Relaxed structures from a DFT study of Hf(NMe2)4 adsorbed on hydroxylated monoclinic HfO2(-111), with 2.3 terminal OH, 2.3 bridging OH and 2.3 H2O per nm²

They can include metastable forms and reference structures, such as a clean host or a free molecule. Learned potentials proposed many of the starting structures, and made any amorphous part.

A slab (H24Hf36O84), relaxed in r2SCAN+rVV10 with the first 54 atoms held:
144
Lattice="11.8704 0 0 -4.9449 11.0328 0 0 0 28" pbc="T T F"
H 5.781 0.335 5.001
H 0.175 4.016 5.002
H 6.436 7.677 5
H 2.74 1.61 5.149
H 3.403 8.965 5.148
O 3.085 2.509 5.249
H 2.27 3.106 5.204
H 9.008 5.277 5.155
O -2.521 6.178 5.25
H 8.532 6.772 5.204
O 3.746 9.864 5.249
H 2.93 10.46 5.204
O 6.57 0.337 5.549
O 0.965 4.016 5.55
O 7.226 7.679 5.548
H 7.351 2.435 5.778
H 1.745 6.111 5.779
H -3.86 9.795 5.774
O 7.866 3.129 6.224
O 2.26 6.805 6.224
O -3.345 10.486 6.223
O 10.631 0.476 6.784
O 5.026 4.154 6.785
O -0.58 7.831 6.784
O 4.208 0.469 6.934
O -1.397 4.146 6.936
O 4.867 7.824 6.936
Hf 9.511 2.274 7.338
Hf 3.906 5.952 7.338
Hf -1.699 9.63 7.337
Hf 3.778 2.548 7.42
Hf -1.828 6.225 7.42
Hf 4.438 9.903 7.42
O 8.237 0.675 7.487
O 2.632 4.353 7.487
O -2.974 8.031 7.483
Hf 6.253 0.118 7.598
O 1.75 1.951 7.561
Hf 0.649 3.796 7.598
O 8.016 5.628 7.565
Hf 6.913 7.473 7.598
O 2.41 9.307 7.561
Hf 0.501 0.396 7.899
Hf 6.766 4.074 7.9
Hf 1.161 7.751 7.899
O 5.815 2.093 8.199
O 0.21 5.771 8.199
O 6.476 9.449 8.198
O -0.583 2.231 8.48
O 5.682 5.909 8.48
O 0.077 9.586 8.479
O 8.479 3.11 8.806
O 2.873 6.789 8.806
O -2.731 10.466 8.805
O 3.736 2.84 9.454
O -1.871 6.521 9.46
O 4.395 10.186 9.459
O 6.618 0.158 9.829
O 1.006 3.837 9.833
O 7.276 7.514 9.85
O 0.206 0.288 10.019
O 6.468 3.97 10.021
O 0.862 7.647 10.019
Hf 5.477 1.985 10.336
Hf -0.149 5.673 10.358
Hf 6.122 9.346 10.359
O 4.208 0.418 10.607
Hf -0.269 2.286 10.618
O -1.398 4.087 10.623
Hf 5.998 5.968 10.649
O 4.873 7.765 10.639
Hf 0.392 9.642 10.616
O 9.644 1.682 10.803
Hf 8.504 3.481 10.818
O 4.034 5.359 10.801
Hf 2.907 7.162 10.817
O -1.567 9.036 10.816
Hf -2.698 10.841 10.808
Hf 8.389 0.108 11.035
Hf 2.767 3.787 11.013
Hf -2.82 7.446 11.045
O 1.772 1.801 11.39
O 8.038 5.473 11.406
O 2.426 9.156 11.396
O 7.221 1.94 11.564
O 1.627 5.621 11.56
O -3.975 9.295 11.582
O 4.53 2.958 11.911
O -1.091 6.597 11.938
O 5.191 10.303 11.928
O -0.248 2.62 12.634
O 0.399 10.001 12.625
O 5.996 6.234 12.676
O 8.807 3.514 12.962
O 3.243 7.212 12.973
O -2.379 10.912 12.952
O 8.044 0.008 13.148
O 2.417 3.668 13.145
O -3.172 7.34 13.186
Hf 1.485 1.702 13.529
Hf 2.126 9.061 13.521
Hf 7.737 5.35 13.551
Hf 2.002 5.635 13.798
O 0.891 7.49 13.828
Hf -3.62 9.31 13.786
O 0.25 0.128 13.909
O 5.597 1.408 13.871
Hf 7.588 1.929 13.864
Hf 4.489 3.22 13.869
O 0.019 5.08 13.915
O 6.252 8.749 13.887
Hf 5.133 10.586 13.949
Hf -1.13 6.891 13.971
Hf -1.272 3.491 14.098
O 6.506 3.775 14.056
Hf -0.609 10.849 14.102
Hf 4.985 7.167 14.184
O 9.674 1.61 14.495
O 4.041 5.218 14.454
O -1.592 8.977 14.48
O 3.245 1.674 14.644
O -2.362 5.29 14.627
O 3.862 9.04 14.609
O 0.402 2.662 15.198
O 6.772 6.353 15.176
O 1.041 10.016 15.181
H 7.288 7.098 15.536
H 0.915 3.361 15.636
H 1.575 10.759 15.572
O 7.336 1.275 15.79
O -3.967 8.984 15.845
O 1.706 5.498 15.852
O -0.432 6.969 16.145
H 0.398 6.389 16.187
H -0.102 7.877 16.221
H 6.644 9.907 16.172
O 5.791 10.461 16.181
H 8.152 1.22 16.295
H 11.024 0.332 16.373
H 2.511 5.566 16.374
O 4.644 7.415 16.45
H -3.169 8.996 16.382
H 4.512 8.371 16.561
H 5.428 7.145 16.944
